Relaxed structures from a DFT study of Sn on Mo's site in free-standing monolayer 2H-MoTe2

They can include metastable forms and reference structures, such as a clean host or a free molecule. Learned potentials proposed many of the starting structures, and made any amorphous part.

A slab (Mo35SnTe72, charge +1, net moment 5 μB), relaxed in r2SCAN+rVV10:
108
Lattice="21.2375 0 0 -10.6187 18.3922 0 0 0 20" pbc="T T F"
Te -1.782 5.227 8.138
Te 1.789 5.23 8.129
Te -6.985 14.236 8.145
Te 6.991 14.233 8.145
Te -5.193 17.328 8.129
Te 5.2 17.33 8.138
Te 7.082 2.037 8.201
Te 10.621 2.05 8.203
Te 14.161 2.038 8.197
Te 0.004 2.287 8.204
Te 5.306 5.116 8.207
Te 8.853 5.111 8.206
Te 12.393 5.108 8.206
Te 15.934 5.115 8.212
Te -3.547 8.199 8.196
Te 0 8.212 8.213
Te 3.551 8.2 8.199
Te 7.085 8.175 8.2
Te 10.621 8.181 8.203
Te 14.159 8.175 8.195
Te -5.291 11.223 8.194
Te -1.759 11.246 8.192
Te 1.765 11.245 8.193
Te 5.295 11.226 8.194
Te 8.847 11.243 8.202
Te 12.396 11.241 8.21
Te -3.507 14.284 8.21
Te 0.003 14.298 8.193
Te 3.512 14.287 8.206
Te -8.637 17.254 8.202
Te 8.645 17.254 8.201
Te -1.743 17.365 8.2
Te 1.751 17.364 8.197
Te 3.515 2.028 8.263
Te 17.727 2.028 8.256
Te 10.621 14.338 8.252
Sn 0.003 0.001 10.005
Mo 10.625 0.004 9.999
Mo 5.339 3.077 10
Mo 8.846 3.062 10
Mo 12.398 3.058 9.999
Mo 15.907 3.07 10
Mo -1.81 3.308 10
Mo 1.813 3.324 10
Mo 7.081 6.135 10
Mo 10.624 6.139 9.999
Mo 14.157 6.144 9.999
Mo -3.521 6.17 9.999
Mo 0.009 6.162 10
Mo 3.525 6.165 10
Mo -1.783 9.222 9.999
Mo 1.782 9.22 9.999
Mo 5.319 9.202 9.999
Mo 8.846 9.2 9.999
Mo 12.399 9.189 9.999
Mo 15.925 9.198 9.999
Mo -7.036 12.25 10
Mo -3.523 12.238 9.999
Mo 3.527 12.246 9.999
Mo 7.047 12.243 10
Mo 10.616 12.247 10
Mo 0.004 12.264 9.999
Mo -8.666 15.176 10.001
Mo 8.669 15.177 10.001
Mo -5.271 15.32 10
Mo -1.748 15.32 9.999
Mo 1.754 15.32 9.999
Mo 5.277 15.313 10
Mo -6.833 18.296 10.001
Mo 6.85 18.303 10.001
Mo -3.514 18.369 10
Mo 3.511 18.376 10
Te 3.515 2.028 11.738
Te 17.726 2.029 11.744
Te 10.621 14.337 11.749
Te 7.083 2.037 11.799
Te 10.622 2.05 11.796
Te 14.16 2.038 11.802
Te 0.004 2.289 11.8
Te 5.306 5.116 11.793
Te 8.853 5.111 11.793
Te 12.393 5.109 11.793
Te 15.934 5.116 11.787
Te -3.547 8.199 11.802
Te 0 8.213 11.785
Te 3.551 8.2 11.8
Te 7.085 8.175 11.799
Te 10.621 8.181 11.796
Te 14.159 8.175 11.803
Te -5.291 11.223 11.804
Te -1.759 11.246 11.806
Te 1.765 11.245 11.805
Te 5.295 11.226 11.805
Te 8.847 11.242 11.798
Te 12.396 11.24 11.789
Te -3.507 14.284 11.789
Te 0.003 14.298 11.805
Te 3.512 14.287 11.792
Te -8.634 17.253 11.802
Te 8.643 17.253 11.804
Te -1.743 17.365 11.799
Te 1.75 17.364 11.802
Te -1.782 5.227 11.862
Te 1.789 5.23 11.871
Te -6.984 14.235 11.855
Te 6.99 14.233 11.855
Te -5.192 17.327 11.871
Te 5.199 17.33 11.862

A slab (Mo35SnTe72, charge +1, net moment 3 μB), relaxed in HSE06:
108
Lattice="21.0747 0 0 -10.5374 18.2512 0 0 0 20" pbc="T T F"
Te 3.519 2.032 8.23
Te 7.038 2.025 8.217
Te 10.537 2.033 8.203
Te 14.036 2.025 8.216
Te 17.555 2.032 8.23
Te 0 2.271 8.217
Te 5.273 5.083 8.216
Te 8.783 5.071 8.214
Te 12.291 5.071 8.214
Te 15.801 5.083 8.216
Te -1.782 5.165 8.157
Te 1.782 5.164 8.157
Te -3.522 8.134 8.205
Te 0 8.13 8.229
Te 3.521 8.134 8.205
Te 7.029 8.109 8.203
Te 10.537 8.109 8.214
Te 14.045 8.109 8.203
Te -5.254 11.134 8.205
Te 5.253 11.134 8.204
Te 8.772 11.142 8.216
Te 12.303 11.142 8.216
Te -1.75 11.157 8.202
Te 1.749 11.157 8.202
Te -6.956 14.126 8.156
Te 6.955 14.126 8.156
Te -3.497 14.186 8.229
Te 0 14.188 8.202
Te 3.496 14.186 8.229
Te 10.537 14.187 8.229
Te -8.57 17.115 8.216
Te 8.569 17.115 8.216
Te -5.174 17.212 8.156
Te -1.732 17.234 8.204
Te 1.731 17.234 8.204
Te 5.173 17.212 8.156
Mo 10.537 0.011 10.001
Mo 8.792 3.038 10.001
Mo 12.283 3.038 10.001
Mo 5.287 3.053 10.001
Mo 15.787 3.052 10.001
Mo -1.842 3.24 10
Mo 1.841 3.24 10
Mo -3.505 6.12 10.001
Mo 0 6.077 10
Mo 3.505 6.12 10.001
Mo 7.027 6.095 10.001
Mo 10.537 6.084 10.001
Mo 14.048 6.095 10.001
Mo -1.77 9.144 10
Mo 1.769 9.144 10
Mo 5.278 9.12 10
Mo 8.772 9.118 10.001
Mo 12.302 9.118 10.001
Mo 15.796 9.12 10.001
Mo -3.503 12.147 10
Mo 3.503 12.147 10
Mo 10.537 12.145 10
Mo -6.99 12.156 10
Mo 0 12.167 10
Mo 6.989 12.156 10
Mo -8.652 15.036 10
Mo 8.652 15.036 10
Mo -5.275 15.213 10
Mo -1.734 15.211 10
Mo 1.733 15.211 10
Mo 5.274 15.213 10
Sn -10.537 18.249 9.996
Mo -6.811 18.225 10
Mo -3.485 18.226 10.001
Mo 3.484 18.226 10
Mo 6.81 18.225 10
Te 3.518 2.031 11.771
Te 7.038 2.025 11.785
Te 10.537 2.033 11.798
Te 14.036 2.025 11.785
Te 17.556 2.031 11.771
Te -0.001 2.27 11.782
Te 5.273 5.083 11.786
Te 8.783 5.071 11.788
Te 12.292 5.071 11.788
Te 15.802 5.082 11.785
Te -1.782 5.164 11.844
Te 1.781 5.164 11.844
Te -3.522 8.134 11.797
Te 0 8.13 11.772
Te 3.521 8.134 11.796
Te 7.029 8.109 11.798
Te 10.537 8.11 11.788
Te 14.045 8.109 11.798
Te -5.254 11.134 11.796
Te 5.253 11.134 11.796
Te 8.772 11.143 11.785
Te 12.302 11.143 11.785
Te -1.75 11.157 11.799
Te 1.75 11.157 11.798
Te -6.956 14.126 11.844
Te 6.956 14.126 11.843
Te -3.497 14.186 11.771
Te 0 14.188 11.799
Te 3.497 14.186 11.771
Te 10.537 14.188 11.77
Te -8.572 17.116 11.782
Te 8.571 17.116 11.782
Te -5.174 17.212 11.844
Te -1.732 17.233 11.797
Te 1.732 17.234 11.796
Te 5.174 17.212 11.844

A slab (Mo35SnTe72, charge +1, net moment 1 μB), relaxed in HSE06:
108
Lattice="21.0747 0 0 -10.5374 18.2512 0 0 0 20" pbc="T T F"
Te 3.52 2.032 8.229
Te 7.04 2.025 8.217
Te 10.538 2.033 8.203
Te 14.036 2.024 8.214
Te 17.557 2.032 8.23
Te 0.002 2.269 8.221
Te 5.274 5.084 8.216
Te 8.784 5.071 8.212
Te 12.292 5.071 8.213
Te 15.802 5.082 8.217
Te -1.779 5.164 8.154
Te 1.782 5.166 8.156
Te -3.522 8.134 8.204
Te 0 8.129 8.23
Te 3.521 8.136 8.202
Te 7.03 8.109 8.203
Te 10.538 8.11 8.213
Te 14.045 8.109 8.201
Te -5.254 11.134 8.204
Te 5.252 11.134 8.203
Te 8.771 11.143 8.214
Te 12.302 11.144 8.216
Te -1.751 11.156 8.2
Te 1.749 11.157 8.201
Te -6.955 14.128 8.154
Te 6.954 14.125 8.157
Te -3.497 14.186 8.23
Te -0.001 14.187 8.201
Te 3.495 14.185 8.227
Te 10.538 14.187 8.229
Te -8.57 17.119 8.22
Te 8.572 17.117 8.219
Te -5.172 17.211 8.155
Te -1.731 17.233 8.202
Te 1.73 17.232 8.203
Te 5.172 17.211 8.157
Mo 10.536 0.01 9.999
Mo 8.793 3.04 10
Mo 12.284 3.038 10
Mo 15.787 3.05 10
Mo 5.286 3.053 10
Mo -1.843 3.243 10
Mo 1.846 3.244 10.001
Mo -3.502 6.119 10
Mo 0 6.074 10
Mo 3.505 6.123 10
Mo 7.029 6.094 10
Mo 10.538 6.084 10
Mo 14.048 6.096 10
Mo -1.771 9.145 9.999
Mo 1.77 9.144 9.999
Mo 5.277 9.12 9.999
Mo 8.774 9.119 10
Mo 12.303 9.118 10
Mo 15.795 9.119 10
Mo -3.503 12.145 9.999
Mo 3.502 12.147 9.999
Mo 10.535 12.147 10
Mo -6.989 12.159 10
Mo -0.002 12.166 9.999
Mo 6.988 12.153 9.999
Mo -8.651 15.034 10
Mo 8.652 15.037 10
Mo -5.277 15.215 10
Mo -1.733 15.212 9.999
Mo 1.733 15.21 9.999
Mo 5.271 15.211 10
Mo -6.805 18.228 10
Mo -3.482 18.224 10
Mo 3.481 18.226 10
Mo 6.81 18.224 10
Sn 10.535 18.249 10.001
Te 3.52 2.032 11.772
Te 7.04 2.025 11.783
Te 10.538 2.033 11.797
Te 14.035 2.024 11.785
Te 17.557 2.032 11.771
Te 0.002 2.27 11.782
Te 5.274 5.085 11.784
Te 8.784 5.071 11.788
Te 12.292 5.071 11.787
Te 15.802 5.082 11.783
Te -1.779 5.164 11.846
Te 1.782 5.167 11.845
Te -3.522 8.134 11.795
Te 0 8.129 11.77
Te 3.521 8.136 11.797
Te 7.03 8.11 11.796
Te 10.538 8.11 11.787
Te 14.045 8.109 11.798
Te -5.254 11.134 11.795
Te 5.251 11.134 11.796
Te 8.771 11.143 11.785
Te 12.302 11.144 11.783
Te -1.751 11.157 11.798
Te 1.748 11.157 11.797
Te -6.955 14.128 11.845
Te 6.954 14.125 11.842
Te -3.497 14.186 11.769
Te -0.001 14.187 11.798
Te 3.495 14.185 11.772
Te 10.538 14.188 11.77
Te -8.57 17.118 11.782
Te 8.572 17.117 11.781
Te -5.172 17.211 11.845
Te -1.731 17.233 11.797
Te 1.73 17.232 11.796
Te 5.172 17.211 11.842

A slab (Mo35SnTe72, charge +1, net moment 1 μB), relaxed in HSE06:
108
Lattice="21.0747 0 0 -10.5374 18.2512 0 0 0 20" pbc="T T F"
Te 3.519 2.032 8.229
Te 7.04 2.024 8.216
Te 10.537 2.033 8.204
Te 14.035 2.025 8.217
Te 17.554 2.032 8.228
Te -0.002 2.269 8.219
Te 5.273 5.081 8.217
Te 8.783 5.071 8.215
Te 12.291 5.071 8.214
Te 15.801 5.084 8.218
Te -1.782 5.166 8.156
Te 1.78 5.164 8.155
Te -3.521 8.135 8.204
Te 0.001 8.129 8.231
Te 3.522 8.133 8.206
Te 7.03 8.108 8.203
Te 10.537 8.109 8.214
Te 14.045 8.109 8.205
Te -5.251 11.133 8.205
Te 5.254 11.133 8.205
Te 8.773 11.143 8.217
Te 12.305 11.142 8.215
Te -1.748 11.156 8.203
Te 1.751 11.156 8.202
Te -6.953 14.124 8.158
Te 6.954 14.127 8.154
Te -3.494 14.184 8.229
Te 0.001 14.186 8.203
Te 3.497 14.185 8.231
Te 10.537 14.186 8.229
Te -8.57 17.115 8.217
Te 8.569 17.117 8.217
Te -5.171 17.21 8.158
Te -1.73 17.232 8.205
Te 1.731 17.232 8.204
Te 5.171 17.21 8.155
Mo 10.539 0.01 10.001
Mo 5.288 3.049 10.001
Mo 8.791 3.038 10.001
Mo 12.282 3.039 10.001
Mo 15.788 3.051 10.001
Mo -1.846 3.243 9.999
Mo 1.844 3.242 10
Mo -3.504 6.123 10.001
Mo 0 6.073 10.001
Mo 3.502 6.118 10.001
Mo 7.027 6.095 10.001
Mo 10.537 6.083 10.002
Mo 14.046 6.094 10.002
Mo -1.77 9.143 10.002
Mo 1.771 9.144 10.001
Mo 5.28 9.119 10.001
Mo 8.772 9.117 10.001
Mo 12.301 9.119 10.001
Mo 15.798 9.119 10.002
Mo -3.501 12.146 10.002
Mo 3.503 12.145 10.001
Mo 10.54 12.146 10
Mo -6.987 12.152 10.001
Mo 0.002 12.166 10.002
Mo 6.989 12.158 10
Mo -8.651 15.036 9.999
Mo 8.651 15.032 9.999
Mo -5.27 15.21 10.001
Mo -1.732 15.209 10.001
Mo 1.734 15.212 10.001
Mo 5.277 15.214 10
Sn -10.535 18.246 9.995
Mo -6.81 18.224 9.999
Mo -3.481 18.226 10.001
Mo 3.482 18.224 10.001
Mo 6.804 18.228 9.999
Te 3.518 2.031 11.771
Te 7.039 2.024 11.786
Te 10.537 2.033 11.798
Te 14.035 2.024 11.785
Te 17.555 2.031 11.772
Te -0.002 2.267 11.779
Te 5.273 5.081 11.784
Te 8.782 5.07 11.788
Te 12.291 5.071 11.789
Te 15.802 5.083 11.785
Te -1.781 5.164 11.845
Te 1.779 5.162 11.846
Te -3.521 8.135 11.799
Te 0.001 8.128 11.771
Te 3.522 8.133 11.797
Te 7.03 8.108 11.8
Te 10.537 8.11 11.789
Te 14.045 8.109 11.798
Te -5.251 11.133 11.797
Te 5.255 11.134 11.797
Te 8.773 11.144 11.784
Te 12.304 11.143 11.786
Te -1.748 11.156 11.8
Te 1.751 11.156 11.801
Te -6.954 14.125 11.843
Te 6.956 14.128 11.845
Te -3.495 14.185 11.774
Te 0.001 14.186 11.8
Te 3.498 14.186 11.771
Te 10.537 14.188 11.77
Te -8.573 17.116 11.779
Te 8.571 17.118 11.778
Te -5.172 17.21 11.843
Te -1.73 17.232 11.797
Te 1.731 17.232 11.798
Te 5.173 17.211 11.845

A slab (Mo35SnTe72, net moment 2 μB), relaxed in HSE06:
108
Lattice="21.0747 0 0 -10.5374 18.2512 0 0 0 20" pbc="T T F"
Te -6.945 14.124 8.148
Te 6.935 14.115 8.149
Te 3.523 2.034 8.236
Te 7.036 2.021 8.224
Te 10.537 2.03 8.21
Te 14.038 2.021 8.214
Te 17.568 2.028 8.234
Te 0.007 2.261 8.215
Te 5.267 5.087 8.224
Te 8.779 5.069 8.215
Te 12.29 5.069 8.218
Te 15.803 5.078 8.221
Te -1.776 5.166 8.157
Te 1.782 5.179 8.162
Te -3.521 8.132 8.21
Te -0.001 8.138 8.232
Te 3.519 8.145 8.2
Te 7.026 8.111 8.21
Te 10.535 8.111 8.22
Te 14.044 8.108 8.205
Te -5.254 11.133 8.213
Te 5.246 11.133 8.206
Te 8.767 11.148 8.215
Te 12.298 11.148 8.219
Te -1.751 11.157 8.202
Te 1.746 11.159 8.206
Te -3.488 14.182 8.23
Te 0 14.186 8.206
Te 3.488 14.183 8.226
Te -8.574 17.119 8.212
Te 8.567 17.104 8.22
Te -5.167 17.205 8.165
Te -1.725 17.229 8.203
Te 1.732 17.231 8.207
Te 5.17 17.205 8.157
Te 10.539 14.207 8.251
Sn 0.016 0.005 9.995
Mo 10.539 0.003 10.003
Mo 8.793 3.041 10.003
Mo 12.289 3.034 10.002
Mo 15.787 3.043 10
Mo 5.286 3.055 10.001
Mo -1.826 3.239 9.998
Mo 1.833 3.252 9.999
Mo -3.5 6.115 10.002
Mo -0.01 6.092 10.001
Mo 3.505 6.149 10.002
Mo 7.03 6.095 10.003
Mo 10.534 6.082 10.003
Mo 14.047 6.095 10.002
Mo 1.771 9.149 10.003
Mo 5.268 9.125 10.003
Mo 8.77 9.126 10.002
Mo 12.304 9.119 10.002
Mo 15.794 9.114 10.003
Mo -1.77 9.15 10.003
Mo -3.496 12.145 10.003
Mo 3.498 12.15 10.002
Mo 10.531 12.145 10
Mo -6.992 12.161 10.001
Mo -0.004 12.165 10.003
Mo 6.98 12.151 10.001
Mo 8.607 15.035 9.997
Mo -8.616 15.052 9.998
Mo -5.264 15.191 10.001
Mo -1.729 15.211 10.003
Mo 1.734 15.208 10.002
Mo 5.259 15.202 10
Mo -6.813 18.215 9.999
Mo -3.465 18.215 10.002
Mo 3.483 18.227 10.001
Mo 6.807 18.214 9.997
Te 10.539 14.21 11.745
Te 3.522 2.033 11.763
Te 7.035 2.021 11.78
Te 10.537 2.03 11.795
Te 14.04 2.021 11.788
Te 17.569 2.027 11.762
Te 0.006 2.258 11.78
Te 5.267 5.086 11.781
Te 8.779 5.069 11.791
Te 12.291 5.069 11.787
Te 15.803 5.076 11.781
Te -1.776 5.163 11.844
Te 1.781 5.177 11.839
Te -3.521 8.131 11.795
Te -0.001 8.136 11.773
Te 3.519 8.145 11.805
Te 7.026 8.111 11.795
Te 10.535 8.112 11.785
Te 14.043 8.108 11.8
Te -5.255 11.134 11.792
Te 5.247 11.134 11.798
Te 8.768 11.149 11.787
Te 12.297 11.149 11.783
Te -1.751 11.157 11.804
Te 1.747 11.16 11.8
Te -3.49 14.183 11.775
Te 0 14.186 11.799
Te 3.49 14.184 11.777
Te -8.577 17.121 11.782
Te 8.569 17.106 11.773
Te -5.169 17.206 11.836
Te -1.726 17.229 11.803
Te 1.734 17.231 11.797
Te 5.173 17.206 11.842
Te -6.947 14.126 11.852
Te 6.938 14.118 11.85

A slab (Mo35SnTe72, net moment 4 μB), relaxed in HSE06:
108
Lattice="21.0747 0 0 -10.5374 18.2512 0 0 0 20" pbc="T T F"
Te -1.776 5.194 8.142
Te 1.776 5.194 8.142
Te -6.927 14.116 8.142
Te 6.927 14.116 8.14
Te -5.152 17.192 8.143
Te 5.153 17.193 8.141
Te 7.031 2.021 8.219
Te 10.537 2.032 8.207
Te 14.043 2.022 8.217
Te 0 2.283 8.212
Te 5.266 5.079 8.218
Te 8.779 5.069 8.221
Te 12.295 5.069 8.22
Te 15.809 5.079 8.217
Te -3.521 8.139 8.21
Te 3.521 8.138 8.21
Te 7.029 8.109 8.206
Te 10.538 8.113 8.22
Te 14.046 8.109 8.206
Te 0 8.15 8.225
Te -5.25 11.133 8.211
Te 5.25 11.132 8.209
Te -1.747 11.159 8.203
Te 1.747 11.159 8.203
Te 8.772 11.15 8.217
Te 12.303 11.151 8.217
Te -3.479 14.176 8.226
Te 0 14.185 8.203
Te 3.479 14.176 8.224
Te -8.562 17.11 8.211
Te 8.563 17.11 8.209
Te -1.729 17.232 8.211
Te 1.729 17.232 8.21
Te 3.49 2.014 8.27
Te 17.584 2.016 8.267
Te 10.538 14.219 8.267
Sn 0 0.002 9.994
Mo 10.538 0.011 10.003
Mo 8.789 3.032 10.003
Mo 12.286 3.032 10.003
Mo 5.292 3.057 10.002
Mo 15.782 3.056 10
Mo -1.799 3.297 9.998
Mo 1.799 3.299 10
Mo -3.501 6.123 10.001
Mo 0 6.114 10.001
Mo 3.501 6.123 10.002
Mo 7.02 6.095 10.003
Mo 10.537 6.083 10.003
Mo 14.054 6.095 10.003
Mo 5.278 9.12 10.002
Mo 8.769 9.123 10.002
Mo 12.306 9.123 10.003
Mo 15.796 9.12 10.003
Mo -1.766 9.153 10.003
Mo 1.766 9.153 10.002
Mo -3.494 12.145 10.003
Mo 3.495 12.145 10.002
Mo 10.537 12.138 10
Mo -6.985 12.158 10.002
Mo 0 12.168 10.003
Mo 6.986 12.158 10
Mo -8.581 15.045 9.999
Mo 8.581 15.045 9.997
Mo -5.242 15.194 10.002
Mo -1.728 15.205 10.003
Mo 1.728 15.205 10.002
Mo 5.243 15.195 9.999
Mo -6.784 18.159 10
Mo -3.485 18.221 10.003
Mo 3.486 18.222 10
Mo 6.785 18.16 9.997
Te 3.488 2.014 11.732
Te 17.585 2.014 11.73
Te 10.537 14.221 11.73
Te 7.03 2.021 11.786
Te 10.538 2.032 11.799
Te 14.045 2.021 11.785
Te 0 2.28 11.783
Te 5.265 5.078 11.787
Te 8.779 5.069 11.786
Te 12.296 5.068 11.785
Te 15.809 5.078 11.786
Te -3.521 8.137 11.795
Te 0 8.148 11.779
Te 3.521 8.138 11.794
Te 7.029 8.11 11.799
Te 10.537 8.114 11.785
Te 14.046 8.109 11.799
Te -5.251 11.133 11.795
Te 5.251 11.134 11.794
Te -1.747 11.159 11.803
Te 1.748 11.159 11.802
Te 8.772 11.152 11.785
Te 12.302 11.152 11.786
Te -3.48 14.177 11.78
Te 0.001 14.186 11.803
Te 3.482 14.177 11.778
Te -8.565 17.111 11.785
Te 8.565 17.111 11.782
Te -1.729 17.232 11.795
Te 1.731 17.232 11.794
Te -1.775 5.191 11.859
Te 1.775 5.192 11.86
Te -6.929 14.118 11.859
Te 6.93 14.118 11.857
Te -5.154 17.193 11.86
Te 5.155 17.193 11.857

A slab (Mo35SnTe72), relaxed in HSE06:
108
Lattice="21.0747 0 0 -10.5374 18.2512 0 0 0 20" pbc="T T F"
Te 3.517 2.03 8.243
Te 7.035 2.018 8.221
Te 10.537 2.03 8.207
Te 14.039 2.021 8.216
Te 17.567 2.027 8.242
Te 0.003 2.262 8.218
Te 5.266 5.083 8.221
Te 8.778 5.068 8.214
Te 12.291 5.068 8.215
Te 15.804 5.08 8.218
Te -1.777 5.171 8.155
Te 1.779 5.18 8.159
Te -3.519 8.136 8.207
Te 0.001 8.141 8.227
Te 3.521 8.145 8.2
Te 7.027 8.109 8.206
Te 10.535 8.109 8.216
Te 14.045 8.108 8.204
Te -5.251 11.135 8.208
Te 5.251 11.136 8.203
Te 8.77 11.147 8.217
Te 12.302 11.145 8.217
Te -1.747 11.159 8.2
Te 1.751 11.161 8.202
Te -6.948 14.126 8.155
Te 6.946 14.123 8.152
Te -3.487 14.182 8.226
Te 0.004 14.187 8.202
Te 3.495 14.185 8.228
Te 10.539 14.199 8.243
Te -8.578 17.121 8.218
Te 8.569 17.113 8.225
Te -5.163 17.201 8.16
Te -1.723 17.228 8.201
Te 1.733 17.231 8.203
Te 5.168 17.204 8.152
Sn 0.022 0.014 9.999
Mo 10.542 0.003 10
Mo 8.792 3.038 10
Mo 12.287 3.035 10
Mo 15.787 3.049 10
Mo 5.288 3.053 10
Mo -1.823 3.251 10
Mo 1.825 3.258 10
Mo -3.503 6.121 10
Mo -0.01 6.1 10
Mo 3.505 6.146 10
Mo 7.028 6.095 10
Mo 10.534 6.081 10
Mo 14.047 6.094 10
Mo 5.274 9.127 10
Mo 8.772 9.122 10
Mo 12.301 9.118 10
Mo 15.797 9.119 10
Mo -1.766 9.152 10
Mo 1.772 9.152 10
Mo -3.494 12.146 10
Mo 3.503 12.149 10
Mo 10.536 12.146 10
Mo -6.989 12.155 10
Mo 0.001 12.168 10
Mo 6.984 12.155 10
Mo -8.633 15.047 10
Mo 8.628 15.032 10
Mo -5.259 15.192 10
Mo -1.726 15.209 10
Mo 1.736 15.21 10
Mo 5.269 15.209 10
Mo -6.805 18.202 10
Mo -3.462 18.213 10
Mo 3.482 18.222 10
Mo 6.797 18.206 10
Te 3.517 2.03 11.757
Te 7.035 2.018 11.779
Te 10.536 2.03 11.793
Te 14.039 2.021 11.784
Te 17.567 2.027 11.758
Te 0.003 2.263 11.781
Te 5.266 5.083 11.779
Te 8.778 5.068 11.786
Te 12.291 5.068 11.784
Te 15.804 5.08 11.782
Te -1.777 5.171 11.845
Te 1.779 5.18 11.84
Te -3.519 8.136 11.793
Te 0.001 8.141 11.773
Te 3.521 8.145 11.799
Te 7.027 8.109 11.793
Te 10.535 8.109 11.784
Te 14.045 8.108 11.795
Te -5.251 11.135 11.792
Te 5.251 11.136 11.797
Te 8.77 11.147 11.783
Te 12.302 11.145 11.783
Te -1.747 11.159 11.8
Te 1.751 11.161 11.798
Te -6.947 14.126 11.845
Te 6.946 14.123 11.848
Te -3.487 14.182 11.774
Te 0.004 14.187 11.798
Te 3.495 14.185 11.772
Te 10.539 14.199 11.758
Te -8.578 17.121 11.782
Te 8.569 17.113 11.774
Te -5.162 17.201 11.84
Te -1.723 17.228 11.799
Te 1.733 17.231 11.797
Te 5.168 17.204 11.848

A slab (Mo35SnTe72, charge +2, net moment 2 μB), relaxed in HSE06:
108
Lattice="21.0747 0 0 -10.5374 18.2512 0 0 0 20" pbc="T T F"
Te -1.777 5.175 8.125
Te 5.166 17.202 8.125
Te 3.525 2.036 8.221
Te 7.042 2.027 8.217
Te 10.538 2.035 8.192
Te 14.047 2.023 8.213
Te 17.583 2.015 8.232
Te -0.004 2.295 8.229
Te 5.275 5.085 8.212
Te 8.784 5.072 8.208
Te 12.294 5.069 8.219
Te 15.809 5.074 8.213
Te 1.784 5.169 8.156
Te -3.523 8.125 8.218
Te 0.005 8.13 8.228
Te 3.526 8.135 8.198
Te 7.032 8.107 8.201
Te 10.537 8.108 8.208
Te 14.044 8.107 8.193
Te -5.255 11.133 8.201
Te 5.254 11.129 8.198
Te 8.77 11.14 8.212
Te 12.303 11.138 8.217
Te -1.75 11.157 8.196
Te 1.75 11.156 8.204
Te -6.963 14.129 8.157
Te 6.952 14.121 8.155
Te -3.499 14.187 8.232
Te 0 14.188 8.196
Te 3.498 14.181 8.228
Te 10.536 14.179 8.22
Te -8.584 17.123 8.214
Te 8.547 17.106 8.228
Te -5.181 17.216 8.157
Te -1.732 17.235 8.201
Te 1.739 17.238 8.218
Sn 0 -0.001 9.999
Mo 10.532 0.025 9.999
Mo 8.803 3.042 9.999
Mo 12.29 3.021 9.999
Mo 15.799 3.046 10
Mo 5.286 3.056 9.999
Mo 1.859 3.247 10
Mo -1.853 3.295 10.001
Mo -3.485 6.076 10
Mo -0.017 6.067 10
Mo 3.507 6.125 10
Mo 7.029 6.091 9.999
Mo 10.533 6.086 9.999
Mo 14.066 6.096 9.999
Mo -1.761 9.146 10
Mo 1.776 9.138 10
Mo 5.279 9.119 9.999
Mo 8.776 9.117 9.999
Mo 12.304 9.106 9.999
Mo 15.781 9.117 9.999
Mo -3.503 12.139 9.999
Mo 3.511 12.143 9.999
Mo 10.534 12.144 9.999
Mo -6.989 12.157 9.999
Mo -0.005 12.17 9.999
Mo 6.985 12.151 10
Mo -8.668 15.039 9.999
Mo 8.655 15.016 9.999
Mo -5.284 15.217 9.999
Mo -1.727 15.214 9.999
Mo 1.735 15.202 9.999
Mo 5.274 15.231 10
Mo -6.821 18.238 9.999
Mo -3.486 18.224 9.999
Mo 3.532 18.23 10
Mo 6.757 18.208 10.001
Te 3.526 2.036 11.779
Te 7.043 2.027 11.781
Te 10.538 2.035 11.806
Te 14.047 2.023 11.786
Te 17.582 2.016 11.77
Te -0.003 2.294 11.771
Te 5.275 5.085 11.787
Te 8.784 5.072 11.791
Te 12.293 5.069 11.78
Te 15.808 5.074 11.787
Te 1.784 5.17 11.844
Te -3.523 8.125 11.781
Te 0.005 8.131 11.772
Te 3.526 8.135 11.801
Te 7.032 8.107 11.797
Te 10.537 8.108 11.791
Te 14.043 8.107 11.806
Te -5.255 11.133 11.798
Te 5.254 11.129 11.801
Te 8.771 11.14 11.786
Te 12.303 11.138 11.782
Te -1.75 11.157 11.803
Te 1.75 11.157 11.795
Te -6.964 14.13 11.842
Te 6.952 14.121 11.844
Te -3.499 14.187 11.767
Te 0 14.188 11.803
Te 3.498 14.181 11.771
Te 10.536 14.179 11.778
Te -8.585 17.123 11.784
Te 8.548 17.106 11.77
Te -5.181 17.216 11.842
Te -1.732 17.235 11.798
Te 1.739 17.238 11.781
Te -1.777 5.177 11.875
Te 5.165 17.201 11.875
